Relaxed point defects in CuGaSeS (I212121)

Each is one defect in a periodic cell, named by the atoms that it adds and removes. Nearby atoms may have rearranged, and its site needn't be the most stable one. Unless it was free, the lattice is the bulk crystal's, which may come from another functional.

Pt in place of one Ga atom (Cu12Ga11PtS12Se12, charge +1), loosely relaxed in r2SCAN:
48
Lattice="-2.7183 -8.215 -5.4107 2.7183 -8.215 5.4107 -10.8731 0 0" pbc="T T T"
Cu -8.146 -6.867 -4.249
Cu -2.714 -6.813 -4.206
Ga -5.419 -9.577 -4.084
Ga -10.894 -9.542 -4.076
Se -6.85 -10.939 -2.715
Se -1.447 -10.924 -2.661
Se -9.428 -8.232 -2.708
Se -4.033 -8.165 -2.684
Se -6.9 -5.466 -2.733
Se -1.391 -5.497 -2.657
Ga -5.432 -12.356 -1.376
Ga -10.884 -12.317 -1.291
Ga -10.843 -6.902 -1.287
Ga -5.478 -6.776 -1.303
Cu -8.137 -9.6 -1.183
Cu -8.168 -4.114 -1.159
Cu -2.686 -9.46 -1.133
Cu -2.749 -4.146 -1.144
S -9.516 -16.423 -0.003
S -6.781 -13.691 -0.023
S -1.388 -13.67 -0.005
S -9.449 -11.048 0.008
S -4.082 -10.982 -0.035
S -6.793 -8.178 0.006
S -9.514 -5.51 0.024
S -4.239 -5.356 0.03
S -1.339 -2.723 0.019
S -6.858 -2.635 -0.026
S -4.052 -0.036 -0.009
S -1.177 -8.34 0.08
Pt -2.745 -6.877 0.963
Cu -5.416 -9.572 1.227
Cu -5.56 -4.007 1.204
Ga -8.107 -12.378 1.339
Ga -2.746 -12.312 1.317
Cu 0.145 -9.673 1.254
Ga -8.143 -6.852 1.325
Cu 0.004 -4.133 1.276
Se -4.103 -8.168 2.638
Se -1.36 -5.573 2.611
Se -6.714 -10.956 2.711
Se -1.3 -10.98 2.718
Se 1.333 -8.219 2.742
Se -6.751 -5.453 2.708
Ga -8.133 -9.594 4.106
Ga -2.722 -9.544 4.06
Cu -5.43 -6.885 4.173
Cu -0.043 -6.784 4.175

Pt in place of one Ga atom (Cu12Ga11PtS12Se12, charge +3), loosely relaxed in r2SCAN:
48
Lattice="-2.7183 -8.215 -5.4107 2.7183 -8.215 5.4107 -10.8731 0 0" pbc="T T T"
S -6.763 -8.219 -5.403
Cu -8.147 -6.831 -4.248
Cu -2.701 -6.812 -4.24
Ga -10.869 -9.575 -4.099
Ga -5.408 -9.558 -4.073
Se -6.828 -10.956 -2.715
Se -1.436 -10.951 -2.698
Se -9.424 -8.221 -2.741
Se -3.987 -8.18 -2.703
Se -6.863 -5.464 -2.721
Se -1.417 -5.453 -2.7
Ga -10.824 -6.829 -1.36
Ga -10.863 -12.308 -1.32
Ga -5.428 -12.316 -1.304
Ga -5.439 -6.811 -1.332
Cu -8.126 -9.585 -1.233
Cu -2.675 -9.545 -1.188
Cu -8.164 -4.106 -1.194
Cu -2.771 -4.114 -1.203
S -6.801 -13.671 -0.017
S -1.363 -13.638 -0.011
S -9.487 -10.963 -0.029
S -4.07 -10.943 0.004
S -1.248 -8.262 -0.043
S -6.778 -8.18 -0.014
S -9.514 -5.486 -0.001
S -4.084 -5.449 0.021
S -6.801 -2.712 -0.014
S -1.36 -2.724 0.011
S -9.512 -0.015 -0.005
Cu 0.054 -9.596 1.206
Cu -5.434 -9.55 1.242
Pt -2.686 -6.911 1.178
Cu -5.431 -4.086 1.184
Ga -8.137 -12.308 1.309
Ga -2.73 -12.303 1.322
Ga -8.139 -6.839 1.296
Cu -0.013 -4.142 1.254
Se -6.724 -10.947 2.71
Se -1.295 -10.931 2.703
Se -4.147 -8.191 2.708
Se 1.315 -8.201 2.7
Se -6.727 -5.461 2.681
Se -1.314 -5.526 2.675
Ga -8.161 -9.589 4.093
Ga -2.705 -9.548 4.129
Cu -5.466 -6.864 4.193
Cu 0.018 -6.808 4.192

Pt in place of one Ga atom (Cu12Ga11PtS12Se12, charge -1, atomic moments summing to 1.7 μB), relaxed in r2SCAN:
48
Lattice="-2.7183 -8.215 -5.4107 2.7183 -8.215 5.4107 -10.8731 0 0" pbc="T T T"
S -12.247 -8.22 -5.398
Cu -8.121 -6.851 -4.279
Cu -2.722 -6.821 -4.192
Ga -10.888 -9.555 -4.078
Ga -5.434 -9.58 -4.083
Se -6.832 -10.953 -2.689
Se -1.433 -10.938 -2.689
Se -9.414 -8.215 -2.737
Se -4.051 -8.179 -2.674
Se -6.887 -5.465 -2.741
Se -1.387 -5.507 -2.649
Ga -5.372 -12.371 -1.366
Ga -10.89 -12.321 -1.302
Ga -10.85 -6.929 -1.273
Ga -5.459 -6.76 -1.282
Cu -8.144 -9.58 -1.185
Cu -8.177 -4.109 -1.181
Cu -2.708 -9.486 -1.133
Cu -2.742 -4.169 -1.128
S -6.78 -13.679 -0.028
S -1.376 -13.654 0.018
S -9.446 -11.053 -0.001
S -4.087 -10.963 -0.009
S -1.158 -8.358 0.032
S -6.795 -8.175 0.009
S -9.515 -5.516 0.015
S -4.266 -5.348 0.03
S -6.855 -2.654 -0.017
S -1.348 -2.72 0.021
S -4.053 -0.051 -0.026
Pt -2.719 -6.862 0.86
Cu -5.403 -9.545 1.243
Cu -5.569 -3.999 1.245
Ga -8.118 -12.389 1.338
Ga -2.737 -12.29 1.321
Cu 0.148 -9.687 1.262
Ga -8.152 -6.849 1.323
Cu -0.016 -4.141 1.264
Se -4.071 -8.141 2.641
Se -1.371 -5.562 2.633
Se -1.301 -10.968 2.727
Se -6.743 -10.947 2.702
Se 1.317 -8.204 2.744
Se -6.758 -5.478 2.732
Ga -2.761 -9.534 4.041
Ga -8.152 -9.587 4.113
Cu -5.406 -6.9 4.187
Cu -0.046 -6.771 4.198

Pt in place of one Ga atom (Cu12Ga11PtS12Se12, charge -3), loosely relaxed in r2SCAN:
48
Lattice="-2.7183 -8.215 -5.4107 2.7183 -8.215 5.4107 -10.8731 0 0" pbc="T T T"
S -12.204 -8.224 -5.386
Cu -8.163 -6.883 -4.224
Cu -2.699 -6.815 -4.204
Ga -5.452 -9.557 -4.107
Ga -10.819 -9.529 -4.025
Se -1.406 -10.965 -2.735
Se -6.824 -10.916 -2.682
Se -4.033 -8.2 -2.706
Se -9.553 -8.072 -2.67
Se -6.862 -5.469 -2.726
Se -1.411 -5.385 -2.748
Ga -5.323 -12.36 -1.36
Ga -10.865 -12.293 -1.318
Cu -8.182 -9.46 -1.281
Ga -5.386 -6.748 -1.28
Cu -2.789 -9.584 -1.153
Cu -8.173 -4.109 -1.173
Cu -2.723 -4.025 -1.189
Ga -11.328 -6.796 -0.999
S -9.372 -11.031 -0.051
S -6.753 -13.683 -0.043
S -1.35 -13.617 0.024
S -1.046 -8.752 -0.016
S -6.79 -8.144 -0.004
S -9.556 -5.521 -0.008
S -4.116 -5.387 -0.036
S -6.822 -2.674 0.012
S -1.331 -2.694 0.023
S -4.122 -10.958 0.051
Pt -2.499 -7.031 0.453
Cu -5.446 -4.046 1.209
Ga -8.068 -12.373 1.285
Ga -2.733 -12.277 1.33
Cu -5.413 -9.489 1.265
Ga -8.175 -6.818 1.294
Cu -0.018 -4.151 1.266
Cu 0.297 -9.795 1.395
Se -4.031 -8.098 2.593
Se -6.734 -10.933 2.706
Se -1.352 -10.934 2.749
Se -6.75 -5.47 2.712
Se -1.382 -5.529 2.664
Se 1.346 -8.178 2.779
Ga -2.827 -9.489 4.024
Ga -8.117 -9.568 4.136
Cu -5.381 -6.892 4.16
Cu -0.058 -6.721 4.221
S -1.359 -8.246 5.38

Pt in place of one Ga atom (Cu12Ga11PtS12Se12, charge -2, atomic moments summing to 0.8 μB), relaxed in r2SCAN:
48
Lattice="-2.7183 -8.215 -5.4107 2.7183 -8.215 5.4107 -10.8731 0 0" pbc="T T T"
S -12.236 -8.237 -5.374
Cu -8.165 -6.889 -4.215
Cu -2.719 -6.803 -4.214
Ga -5.454 -9.569 -4.096
Ga -10.84 -9.527 -4.019
Se -6.85 -10.928 -2.687
Se -1.427 -10.917 -2.676
Se -4.059 -8.172 -2.692
Se -6.878 -5.471 -2.717
Se -1.426 -5.426 -2.72
Se -9.563 -8.075 -2.648
Ga -5.385 -12.393 -1.409
Ga -10.887 -12.322 -1.317
Cu -8.202 -9.483 -1.26
Ga -5.418 -6.738 -1.26
Cu -8.185 -4.096 -1.171
Cu -2.747 -4.049 -1.185
Cu -2.786 -9.459 -1.107
Ga -11.229 -6.795 -1.009
S -6.758 -13.707 -0.046
S -1.396 -13.653 -0.002
S -9.391 -11.066 -0.048
S -4.134 -10.994 -0.011
S -1.053 -8.693 0.048
S -6.795 -8.161 -0.004
S -9.538 -5.501 0.025
S -4.102 -5.414 0.012
S -6.842 -2.69 0.038
S -1.349 -2.706 0.023
S -4.088 -0.043 -0.023
Pt -2.398 -6.953 0.596
Cu -5.391 -9.516 1.235
Cu -5.459 -4.071 1.211
Ga -8.078 -12.4 1.3
Ga -2.753 -12.292 1.315
Ga -8.167 -6.839 1.306
Cu 0.011 -4.096 1.279
Cu 0.288 -9.841 1.403
Se -4.055 -8.119 2.624
Se -1.374 -5.556 2.577
Se -6.739 -10.945 2.692
Se -6.757 -5.489 2.722
Se -1.376 -10.95 2.75
Se 1.333 -8.204 2.769
Ga -8.124 -9.592 4.133
Ga -2.851 -9.512 4.052
Cu -5.407 -6.913 4.178
Cu -0.091 -6.766 4.18

Pt in place of one Ga atom (Cu12Ga11PtS12Se12, atomic moments summing to 0.8 μB), relaxed in r2SCAN:
48
Lattice="-2.7183 -8.215 -5.4107 2.7183 -8.215 5.4107 -10.8731 0 0" pbc="T T T"
Cu -8.142 -6.861 -4.26
Cu -2.718 -6.827 -4.201
Ga -5.43 -9.572 -4.086
Ga -10.886 -9.537 -4.075
Se -6.837 -10.943 -2.698
Se -1.427 -10.924 -2.679
Se -9.426 -8.216 -2.704
Se -4.041 -8.176 -2.675
Se -6.889 -5.47 -2.738
Se -1.389 -5.512 -2.651
Ga -5.384 -12.364 -1.379
Ga -10.878 -12.316 -1.3
Ga -10.855 -6.916 -1.253
Ga -5.469 -6.774 -1.288
Cu -8.14 -9.591 -1.178
Cu -8.17 -4.115 -1.173
Cu -2.687 -9.486 -1.137
Cu -2.75 -4.171 -1.131
S -6.777 -13.685 -0.037
S -1.37 -13.66 0.006
S -9.449 -11.046 0.01
S -4.084 -10.971 -0.02
S -6.791 -8.179 0.012
S -9.513 -5.507 0.027
S -4.263 -5.344 0.044
S -1.345 -2.722 0.024
S -6.859 -2.636 -0.025
S -4.058 -0.036 -0.023
S -1.195 -8.345 0.083
Pt -2.77 -6.863 0.888
Cu -5.414 -9.575 1.238
Cu -5.57 -3.989 1.227
Ga -8.113 -12.392 1.335
Ga -2.739 -12.305 1.313
Cu 0.14 -9.677 1.258
Ga -8.151 -6.852 1.323
Cu -0.005 -4.128 1.278
Se -4.076 -8.158 2.602
Se -1.362 -5.559 2.622
Se -6.734 -10.96 2.706
Se -1.294 -10.984 2.731
Se 1.324 -8.208 2.747
Se -6.748 -5.469 2.713
Ga -2.741 -9.535 4.042
Ga -8.144 -9.594 4.111
Cu -5.403 -6.899 4.161
Cu -0.041 -6.772 4.188
S -6.794 -8.209 5.403

Pt in place of one Ga atom (Cu12Ga11PtS12Se12, charge +2, atomic moments summing to 0.8 μB), loosely relaxed in r2SCAN:
48
Lattice="-2.7183 -8.215 -5.4107 2.7183 -8.215 5.4107 -10.8731 0 0" pbc="T T T"
Cu -8.149 -6.848 -4.25
Cu -2.695 -6.818 -4.216
Ga -10.875 -9.564 -4.093
Ga -5.405 -9.565 -4.086
Se -6.83 -10.951 -2.723
Se -1.434 -10.948 -2.69
Se -9.43 -8.22 -2.724
Se -4 -8.181 -2.698
Se -6.882 -5.459 -2.739
Se -1.403 -5.457 -2.685
Ga -10.861 -12.312 -1.311
Ga -5.429 -12.332 -1.331
Ga -10.836 -6.847 -1.333
Ga -5.455 -6.793 -1.346
Cu -8.121 -9.589 -1.22
Cu -2.666 -9.528 -1.174
Cu -8.164 -4.108 -1.183
Cu -2.76 -4.097 -1.201
S -6.797 -13.673 -0.017
S -1.354 -13.649 -0.002
S -9.473 -10.981 -0.019
S -4.071 -10.954 -0.016
S -1.236 -8.269 -0.002
S -6.775 -8.173 -0.015
S -9.508 -5.497 0.009
S -4.137 -5.418 -0.019
S -6.817 -2.687 -0.018
S -1.345 -2.724 0.011
S -9.511 -0.009 -0.005
S -4.045 -0.015 -0.001
Pt -2.725 -6.889 1.135
Cu -5.419 -9.551 1.234
Cu 0.083 -9.601 1.203
Cu -5.458 -4.065 1.177
Ga -8.128 -12.322 1.317
Ga -2.731 -12.304 1.314
Ga -8.134 -6.846 1.308
Cu -0.008 -4.147 1.257
Se -6.714 -10.947 2.707
Se -1.301 -10.93 2.69
Se -4.137 -8.182 2.701
Se 1.328 -8.206 2.717
Se -6.726 -5.455 2.684
Se -1.318 -5.549 2.671
Ga -8.145 -9.59 4.095
Ga -2.71 -9.548 4.104
Cu -5.458 -6.86 4.193
Cu 0.01 -6.8 4.199
